Relaxed structures from a DFT study of a free-standing (-111) film of 5 cation layers cut from monoclinic (P21/c) ZrO2; at -3% biaxial strain, bare

They can include metastable forms, forms that only their symmetry keeps from distorting, and reference structures, such as a clean host or a free molecule. Many lattices were held, and may come from another functional. Learned potentials proposed many of the starting structures, and made any amorphous part.

A bulk crystal (ZrO2), relaxed in r2SCAN+rVV10 with the lattice of the film's plane held:
{"group": "P-1", "cell": {"a": 5.058, "b": 5.184, "c": 5.2, "alpha": 88.08, "beta": 87.72, "gamma": 79.6}, "sites": [["O", "2i", 0.0811, 0.6837, 0.6386], ["O", "2i", 0.0838, 0.1825, 0.8645], ["O", "2i", 0.4399, 0.0132, 0.2607], ["O", "2i", 0.4492, 0.517, 0.241], ["Zr", "2i", 0.2756, 0.2922, 0.5385], ["Zr", "2i", 0.2798, 0.7898, 0.9572]]}

A film (40 O and 20 Zr atoms), relaxed in r2SCAN+rVV10:
60
Lattice="6.5569 0 0 3.1576 6.3687 0 0 0 29.3" pbc="T T F"
O 8.141 4.57 6.994
O 5.303 3.681 7.362
O 6.749 0.393 7.466
O 3.18 2.435 7.644
Zr 3.358 4.564 7.862
Zr 5.168 1.748 8.129
Zr 1.912 1.081 8.438
O 3.875 0.217 8.46
Zr 6.848 4.552 8.47
O 7.019 2.462 8.952
O 4.885 5.475 9.169
O 2.256 4.482 9.541
O 4.83 2.241 10.123
O 2.172 1.41 10.519
O 6.598 4.397 10.762
O 6.564 0.255 11.037
Zr 6.78 2.284 11.109
Zr 5.118 5.766 11.331
Zr 8.478 5.123 11.524
Zr 3.632 2.272 11.793
O 3.877 4.285 11.869
O 3.843 0.149 12.099
O 1.695 3.137 12.362
O 5.559 2.249 12.732
O 1.672 0.029 13.354
O 8.705 5.487 13.73
O 3.395 2.113 13.986
O 6.535 4.333 14.233
Zr 6.758 6.354 14.312
Zr 1.929 3.51 14.559
Zr 5.286 2.842 14.74
Zr 3.615 6.366 14.987
O 7.237 2.018 15.065
O 3.819 4.239 15.313
O 5.066 0.865 15.569
O 5.542 6.323 15.945
O 8.211 4.103 16.567
O 5.518 3.214 16.937
O 3.371 6.202 17.201
O 3.337 2.066 17.431
Zr 3.581 4.079 17.505
Zr 5.293 1.228 17.775
Zr 2.095 0.586 17.97
Zr 6.99 4.069 18.19
O 7.206 6.097 18.262
O 7.171 1.955 18.537
O 5.04 4.94 18.78
O 2.382 4.111 19.176
O 4.956 1.865 19.759
O 2.326 0.874 20.13
O 6.749 3.887 20.347
Zr 6.919 1.797 20.829
O 3.336 6.131 20.843
Zr 5.297 5.267 20.861
Zr 8.6 4.6 21.17
Zr 3.853 1.783 21.438
O 4.031 3.912 21.654
O 7.018 5.955 21.834
O 1.908 2.666 21.938
O 5.627 1.778 22.306
